Relaxed structures from a DFT study of Ta at the Σ11 (113)[1-10] symmetric tilt grain boundary in fcc Cu

They can include metastable forms and reference structures, such as a clean host or a free molecule. Learned potentials proposed many of the starting structures, and made any amorphous part.

A bicrystal and its third vector (Cu175Ta), relaxed in r2SCAN:
176
Lattice="5.0567 -8.3857 0.0001 5.0567 8.3857 0.0001 0.0006 0.0001 24.0866" pbc="T T T"
Cu 5.705 -6.257 0
Cu 1.913 -2.066 0
Cu 4.442 -2.068 0
Cu 6.968 -2.068 0
Cu 3.176 2.126 0
Cu 5.705 2.126 0
Cu 8.234 2.126 0
Cu 4.44 6.319 0
Cu 3.178 -3.987 1.196
Cu 5.705 -3.985 1.198
Cu 1.911 0.208 1.197
Cu 4.436 0.207 1.194
Cu 6.974 0.207 1.194
Cu 9.499 0.208 1.197
Cu 3.176 4.399 1.196
Cu 5.705 4.399 1.196
Cu 4.441 -5.903 2.206
Cu 3.177 -1.711 2.204
Cu 5.705 -1.709 2.207
Cu 8.232 -1.711 2.204
Cu 1.913 2.483 2.206
Cu 4.44 2.481 2.207
Cu 6.97 2.481 2.207
Cu 5.705 6.673 2.206
Cu 4.442 -3.613 3.333
Cu 6.968 -3.613 3.333
Cu 0.648 0.578 3.33
Cu 3.176 0.575 3.332
Cu 5.705 0.578 3.317
Cu 8.234 0.575 3.332
Cu 4.438 4.769 3.329
Cu 6.972 4.769 3.329
Cu 5.704 -5.528 4.378
Cu 1.913 -1.337 4.374
Cu 4.442 -1.334 4.38
Cu 6.967 -1.334 4.38
Cu 3.173 2.857 4.379
Cu 5.704 2.86 4.377
Cu 8.236 2.857 4.379
Cu 4.439 7.048 4.374
Cu 3.178 -3.236 5.479
Cu 5.704 -3.24 5.485
Cu 1.91 0.953 5.476
Cu 4.447 0.957 5.465
Cu 6.961 0.957 5.465
Cu 9.498 0.953 5.476
Cu 3.173 5.15 5.479
Cu 5.704 5.146 5.474
Cu 4.438 -5.144 6.542
Cu 6.969 -5.144 6.543
Cu 0.647 -0.959 6.53
Cu 3.179 -0.954 6.536
Cu 5.703 -0.956 6.541
Cu 8.228 -0.954 6.536
Cu 4.44 3.24 6.535
Cu 6.967 3.24 6.535
Cu 5.703 -7.044 7.622
Cu 1.913 -2.859 7.633
Cu 4.441 -2.853 7.649
Cu 6.965 -2.854 7.649
Cu 3.188 1.333 7.614
Cu 5.703 1.329 7.633
Cu 8.219 1.333 7.614
Cu 4.437 5.527 7.633
Cu 3.168 -4.765 8.687
Cu 5.703 -4.768 8.7
Cu 1.909 -0.579 8.671
Cu 4.438 -0.574 8.699
Cu 6.967 -0.573 8.699
Cu 9.496 -0.579 8.671
Cu 3.181 3.621 8.687
Cu 5.703 3.602 8.68
Cu 4.419 -6.689 9.774
Cu 3.163 -2.465 9.817
Cu 5.702 -2.474 9.827
Cu 8.241 -2.465 9.817
Cu 1.93 1.697 9.774
Cu 4.448 1.711 9.814
Cu 6.958 1.711 9.814
Cu 5.702 5.866 9.789
Cu 4.421 -4.389 10.833
Cu 6.983 -4.389 10.833
Cu 0.646 -0.296 10.807
Cu 3.162 -0.192 10.845
Cu 5.702 -0.207 10.844
Cu 8.243 -0.192 10.845
Cu 4.45 3.99 10.835
Cu 6.954 3.99 10.835
Ta 5.703 -6.409 12.044
Cu 1.911 -2.146 12.043
Cu 4.432 -2.113 12.043
Cu 6.973 -2.113 12.044
Cu 3.232 2.101 12.044
Cu 5.703 2.057 12.044
Cu 8.174 2.101 12.043
Cu 4.437 6.24 12.044
Cu 3.162 -0.192 13.242
Cu 5.703 -0.207 13.243
Cu 8.244 -0.192 13.242
Cu 4.422 -4.389 13.254
Cu 6.984 -4.388 13.254
Cu 0.646 -0.296 13.28
Cu 4.451 3.99 13.252
Cu 6.956 3.99 13.252
Cu 4.419 -6.689 14.313
Cu 3.164 -2.465 14.27
Cu 5.703 -2.474 14.26
Cu 8.242 -2.465 14.271
Cu 1.93 1.697 14.313
Cu 4.448 1.711 14.274
Cu 6.958 1.711 14.273
Cu 5.703 5.866 14.298
Cu 3.169 -4.765 15.4
Cu 5.703 -4.768 15.386
Cu 1.91 -0.579 15.416
Cu 4.439 -0.573 15.388
Cu 6.968 -0.573 15.388
Cu 9.497 -0.579 15.416
Cu 3.182 3.621 15.4
Cu 5.703 3.602 15.407
Cu 4.442 -2.853 16.438
Cu 6.966 -2.853 16.439
Cu 5.704 -7.044 16.466
Cu 1.913 -2.859 16.454
Cu 3.188 1.333 16.473
Cu 5.704 1.329 16.454
Cu 8.219 1.333 16.473
Cu 4.438 5.527 16.455
Cu 4.439 -5.144 17.545
Cu 6.97 -5.144 17.545
Cu 5.704 -0.956 17.546
Cu 0.647 -0.959 17.557
Cu 3.18 -0.954 17.551
Cu 8.228 -0.954 17.551
Cu 4.44 3.24 17.552
Cu 6.968 3.24 17.552
Cu 3.179 -3.236 18.608
Cu 5.705 -3.24 18.602
Cu 1.911 0.954 18.612
Cu 4.447 0.957 18.622
Cu 6.962 0.957 18.622
Cu 9.498 0.954 18.612
Cu 3.174 5.15 18.608
Cu 5.705 5.146 18.614
Cu 5.705 -5.528 19.709
Cu 1.913 -1.337 19.712
Cu 4.442 -1.334 19.707
Cu 6.968 -1.334 19.707
Cu 3.173 2.857 19.708
Cu 5.705 2.86 19.71
Cu 8.236 2.857 19.708
Cu 4.44 7.048 19.713
Cu 4.442 -3.613 20.754
Cu 6.968 -3.613 20.754
Cu 0.649 0.578 20.758
Cu 3.176 0.576 20.755
Cu 5.705 0.578 20.771
Cu 8.234 0.576 20.755
Cu 4.438 4.769 20.758
Cu 6.973 4.769 20.758
Cu 4.441 -5.903 21.881
Cu 3.178 -1.711 21.883
Cu 5.706 -1.708 21.88
Cu 8.233 -1.711 21.883
Cu 1.913 2.483 21.881
Cu 4.441 2.481 21.88
Cu 6.971 2.481 21.88
Cu 5.706 6.673 21.882
Cu 3.179 -3.987 22.891
Cu 5.706 -3.985 22.89
Cu 1.912 0.208 22.891
Cu 4.437 0.207 22.894
Cu 6.974 0.207 22.893
Cu 9.5 0.208 22.891
Cu 3.176 4.399 22.892
Cu 5.706 4.399 22.891

A bicrystal and its third vector (Cu65Ta), relaxed in r2SCAN:
66
Lattice="3.7926 -4.1928 -0.0001 3.7926 4.1928 -0.0001 -0.0008 0 24.2303" pbc="T T T"
Cu 1.906 -2.063 0.001
Cu 4.431 -2.065 0.001
Cu 3.164 2.129 0.001
Cu 1.9 0.208 1.198
Cu 4.43 0.208 1.196
Cu 6.961 0.208 1.198
Cu 3.167 -1.71 2.212
Cu 5.694 -1.71 2.211
Cu 4.431 2.48 2.212
Cu 0.638 0.576 3.341
Cu 3.163 0.578 3.333
Cu 5.698 0.578 3.333
Cu 1.905 -1.333 4.391
Cu 4.431 -1.336 4.389
Cu 3.164 2.859 4.39
Cu 3.165 -3.235 5.492
Cu 1.904 0.958 5.492
Cu 4.431 0.952 5.471
Cu 4.431 3.237 6.548
Cu 3.169 -0.95 6.561
Cu 5.692 -0.95 6.56
Cu 4.43 -2.864 7.648
Cu 3.174 1.337 7.641
Cu 5.687 1.337 7.641
Cu 1.902 -0.578 8.709
Cu 4.43 -0.579 8.724
Cu 6.959 -0.578 8.709
Cu 3.153 -2.479 9.819
Cu 1.915 1.714 9.819
Cu 4.43 1.68 9.829
Cu 0.638 -0.273 10.856
Cu 3.146 -0.187 10.9
Cu 5.715 -0.187 10.9
Ta 4.431 -2.206 12.116
Cu 3.198 2.087 12.116
Cu 5.663 2.087 12.116
Cu 3.146 -0.187 13.332
Cu 5.715 -0.187 13.331
Cu 0.638 -0.273 13.375
Cu 3.153 -2.479 14.413
Cu 1.915 1.714 14.412
Cu 4.43 1.68 14.403
Cu 1.902 -0.578 15.523
Cu 4.43 -0.579 15.508
Cu 6.959 -0.578 15.522
Cu 4.43 -2.864 16.584
Cu 3.174 1.337 16.59
Cu 5.687 1.337 16.59
Cu 3.169 -0.95 17.671
Cu 5.692 -0.95 17.671
Cu 4.43 3.237 17.683
Cu 3.165 -3.235 18.74
Cu 1.903 0.958 18.74
Cu 4.43 0.952 18.76
Cu 1.904 -1.333 19.841
Cu 4.43 -1.336 19.842
Cu 3.164 2.859 19.841
Cu 0.638 0.576 20.891
Cu 3.163 0.578 20.899
Cu 5.698 0.578 20.899
Cu 3.167 -1.71 22.02
Cu 5.693 -1.71 22.02
Cu 4.43 2.48 22.02
Cu 1.9 0.208 23.033
Cu 4.43 0.208 23.035
Cu 6.961 0.208 23.033

A bicrystal and its third vector (Cu43Ta), relaxed in r2SCAN:
{"group": "Pm", "cell": {"a": 4.379, "b": 24.263, "c": 5.057, "beta": 106.78}, "sites": [["Cu", "1a", 0.4946, 0, 0.7466], ["Cu", "1a", 0.4946, 0, 0.2458], ["Cu", "1b", 0.4767, 0.5, 0.2494], ["Cu", "2c", 0.0346, 0.4497, 0.3836], ["Cu", "2c", 0.0676, 0.447, 0.8896], ["Cu", "2c", 0.134, 0.3589, 0.6554], ["Cu", "2c", 0.1395, 0.3582, 0.1593], ["Cu", "2c", 0.2268, 0.2698, 0.9294], ["Cu", "2c", 0.2272, 0.2698, 0.43], ["Cu", "2c", 0.3188, 0.1807, 0.7023], ["Cu", "2c", 0.3194, 0.1806, 0.2031], ["Cu", "2c", 0.4096, 0.0911, 0.9749], ["Cu", "2c", 0.41, 0.0909, 0.4754], ["Cu", "2c", 0.5863, 0.4049, 0.5188], ["Cu", "2c", 0.5999, 0.4031, 0.0248], ["Cu", "2c", 0.68, 0.3149, 0.7928], ["Cu", "2c", 0.6819, 0.3137, 0.2938], ["Cu", "2c", 0.7725, 0.2256, 0.5671], ["Cu", "2c", 0.7726, 0.2255, 0.065], ["Cu", "2c", 0.8634, 0.1374, 0.3388], ["Cu", "2c", 0.864, 0.137, 0.8384], ["Cu", "2c", 0.9524, 0.0493, 0.1112], ["Cu", "2c", 0.9527, 0.0492, 0.6103], ["Ta", "1b", 0.5384, 0.5, 0.7647]]}
